Relaxed structures: P-4m2 InGaSb2(100) [zincblende (110)] on P42/mnm TiO2(110)

2 cells of InGaSb2(100) on 3 of TiO2(110), with [001] along [1-10]; the film is strained by +1.6% and −0.2% in the plane and −0.6% along its normal. The learned potential PET-MAD placed the film on the substrate, for up to three pairs of terminations. DFT then relaxed up to 6 Å on each side of the interface, with the rest of the substrate held and the rest of the film rigid, and the same atoms of each slab alone.

The strained slab of P-4m2 InGaSb2(100) [zincblende (110)] alone (10 Ga, 10 In and 20 Sb atoms), relaxed in r2SCAN+rVV10:
40
Lattice="0 6.4877 0 -8.8722 0 0 0 0 33.6" pbc="T T F"
Sb -7.408 0.253 6.609
Sb -2.972 0.251 6.609
In -5.188 1.738 7.364
In -0.755 1.738 7.364
Sb -5.179 3.973 9.019
Sb -0.741 3.973 9.019
Ga -7.395 5.481 8.965
Ga -2.959 5.479 8.964
Sb -7.4 0.458 11.227
Sb -2.964 0.456 11.227
In -5.181 2.201 11.232
In -0.745 2.201 11.231
Sb -5.184 3.938 13.436
Sb -0.748 3.938 13.436
Ga -7.402 5.445 13.436
Ga -2.966 5.445 13.436
Sb -7.402 0.471 15.646
Sb -2.966 0.471 15.646
In -5.184 2.2 15.646
In -0.748 2.2 15.646
Sb -5.184 3.938 17.856
Sb -0.748 3.938 17.856
Ga -7.402 5.445 17.855
Ga -2.966 5.445 17.855
Sb -7.402 0.471 20.065
Sb -2.966 0.471 20.065
In -5.184 2.2 20.065
In -0.748 2.2 20.065
Sb -5.184 3.938 22.275
Sb -0.748 3.938 22.275
Ga -7.402 5.445 22.275
Ga -2.966 5.445 22.275
Sb -7.403 0.53 24.429
Sb -2.967 0.53 24.429
In -5.181 2.278 24.587
In -0.745 2.278 24.587
Ga -7.405 5.013 26.132
Ga -2.968 5.013 26.132
Sb -5.186 3.808 26.991
Sb -0.75 3.808 26.991

The interface (10 Ga, 10 In, 72 O, 20 Sb and 36 Ti atoms), relaxed in r2SCAN+rVV10:
148
Lattice="0 6.4877 0 -8.8722 0 0 0 0 53.76" pbc="T T F"
O -8.862 6.484 6.66
O -5.905 6.484 6.66
O -2.947 6.484 6.66
Ti -7.375 0.003 7.722
Ti -4.418 0.003 7.722
Ti -1.461 0.003 7.722
O -7.389 2.026 7.788
O -4.431 2.026 7.788
O -1.474 2.026 7.788
O -7.388 4.46 7.794
O -4.43 4.46 7.794
O -1.473 4.46 7.794
Ti -8.869 3.245 8.116
Ti -5.911 3.245 8.116
Ti -2.954 3.245 8.116
O -5.915 0.003 9.198
O -2.957 0.003 9.198
O 0 0.003 9.198
O -5.915 3.242 9.912
O -2.957 3.242 9.912
O 0 3.242 9.912
Ti -8.861 6.487 11.05
Ti -5.903 6.487 11.05
Ti -2.946 6.487 11.05
O -7.394 1.298 11.159
O -4.436 1.298 11.159
O -1.479 1.298 11.159
O -7.394 5.187 11.159
O -4.437 5.187 11.159
O -1.48 5.187 11.159
Ti -7.394 3.243 11.271
Ti -4.437 3.243 11.271
Ti -1.479 3.243 11.271
O -5.915 3.244 12.447
O -2.957 3.244 12.447
O 0 3.244 12.447
O -5.915 0 13.151
O -2.957 0 13.151
O 0 0 13.151
Ti -7.394 0 14.421
Ti -4.436 0 14.421
Ti -1.479 0 14.421
O -7.394 1.974 14.421
O -4.436 1.974 14.421
O -1.479 1.974 14.421
Ti -5.915 3.244 14.421
Ti -2.957 3.244 14.421
Ti 0 3.244 14.421
O -7.394 4.514 14.421
O -4.436 4.514 14.421
O -1.479 4.514 14.421
O -5.915 0 15.691
O -2.957 0 15.691
O 0 0 15.691
O -5.915 3.244 16.395
O -2.957 3.244 16.395
O 0 3.244 16.395
Ti -5.915 0 17.665
Ti -2.957 0 17.665
Ti 0 0 17.665
O -7.394 1.27 17.665
O -4.436 1.27 17.665
O -1.479 1.27 17.665
Ti -7.394 3.244 17.665
Ti -4.436 3.244 17.665
Ti -1.479 3.244 17.665
O -7.394 5.218 17.665
O -4.436 5.218 17.665
O -1.479 5.218 17.665
O -5.915 3.244 18.934
O -2.957 3.244 18.934
O 0 3.244 18.934
O -5.915 0 19.638
O -2.957 0 19.638
O 0 0 19.638
Ti -7.391 0.004 20.786
Ti -4.394 0.014 20.899
Ti -1.514 0.002 20.897
O -7.392 1.959 20.938
O -4.444 1.965 20.928
O -1.47 1.965 20.928
Ti -2.954 3.249 20.92
O -7.394 4.523 20.893
O -4.437 4.522 20.901
O -1.481 4.52 20.9
Ti -8.863 3.251 20.973
Ti -5.914 3.262 20.972
O -0.004 6.449 22.167
O -5.912 6.45 22.168
O -2.957 6.483 22.185
O -8.857 3.306 22.903
O -5.932 3.307 22.903
O -2.957 3.286 22.862
Ti -8.861 0.035 23.98
Ti -5.924 0.036 23.981
O -7.394 1.285 24.079
O -4.473 1.265 24.163
O -1.441 1.265 24.162
Ti -4.4 3.265 24.222
Ti -1.504 3.264 24.221
O -7.394 5.224 24.213
Ti -2.956 6.461 24.205
Ti -7.388 3.291 24.265
O -4.462 5.273 24.323
O -1.452 5.273 24.323
O -2.956 3.265 25.358
O -5.874 3.143 25.494
O -0.039 3.142 25.494
Sb -7.39 0.366 27.001
Sb -2.955 0.806 26.955
Ga -5.391 2.098 27.135
Ga -0.519 2.097 27.134
In -2.955 5.422 29.047
Sb -5.183 3.709 29.25
Sb -0.727 3.708 29.249
In -7.392 5.407 29.358
Sb -2.955 0.603 31.371
Ga -5.129 2.163 31.429
Ga -0.782 2.164 31.429
Sb -7.392 0.724 31.479
Sb -5.174 3.685 33.635
Sb -0.738 3.685 33.635
In -7.392 5.415 33.636
In -2.956 5.415 33.636
Sb -7.392 0.665 35.845
Sb -2.956 0.665 35.845
Ga -5.174 2.172 35.845
Ga -0.738 2.172 35.845
Sb -5.174 3.685 38.055
Sb -0.738 3.685 38.055
In -7.392 5.415 38.055
In -2.956 5.415 38.055
Sb -7.392 0.665 40.265
Sb -2.956 0.665 40.265
Ga -5.174 2.172 40.265
Ga -0.738 2.172 40.265
Sb -5.174 3.685 42.474
Sb -0.738 3.685 42.474
In -7.392 5.415 42.474
In -2.956 5.415 42.474
Sb -7.388 0.71 44.683
Sb -2.952 0.71 44.683
Ga -5.168 2.221 44.736
Ga -0.732 2.221 44.736
In -7.399 4.965 46.34
In -2.963 4.965 46.34
Sb -5.181 3.48 47.096
Sb -0.745 3.48 47.096

The strained slab of P-4m2 InGaSb2(100) [zincblende (110)] alone (10 Ga, 10 In and 20 Sb atoms), relaxed in r2SCAN+rVV10:
40
Lattice="0 6.4877 0 -8.8722 0 0 0 0 33.6" pbc="T T F"
Sb -7.394 0.538 6.591
Sb -2.957 0.536 6.588
Ga -5.175 1.726 7.465
Ga -0.741 1.726 7.465
In -7.392 5.471 8.981
In -2.956 5.471 8.979
Sb -5.175 3.733 9.183
Sb -0.738 3.733 9.184
Sb -7.395 0.652 11.289
Sb -2.959 0.651 11.288
Ga -5.176 2.17 11.364
Ga -0.741 2.17 11.364
Sb -5.18 3.703 13.541
Sb -0.744 3.703 13.541
In -7.398 5.433 13.542
In -2.961 5.433 13.542
Sb -7.398 0.683 15.752
Sb -2.961 0.683 15.752
Ga -5.179 2.19 15.751
Ga -0.743 2.19 15.751
Sb -5.18 3.703 17.961
Sb -0.744 3.703 17.961
In -7.398 5.433 17.961
In -2.961 5.433 17.961
Sb -7.398 0.683 20.171
Sb -2.961 0.683 20.171
Ga -5.179 2.19 20.171
Ga -0.743 2.19 20.171
Sb -5.18 3.703 22.381
Sb -0.744 3.703 22.381
In -7.398 5.433 22.381
In -2.961 5.433 22.381
Sb -7.394 0.728 24.589
Sb -2.958 0.728 24.589
Ga -5.174 2.239 24.642
Ga -0.738 2.239 24.642
In -7.405 4.983 26.247
In -2.969 4.983 26.247
Sb -5.187 3.498 27.002
Sb -0.751 3.498 27.002
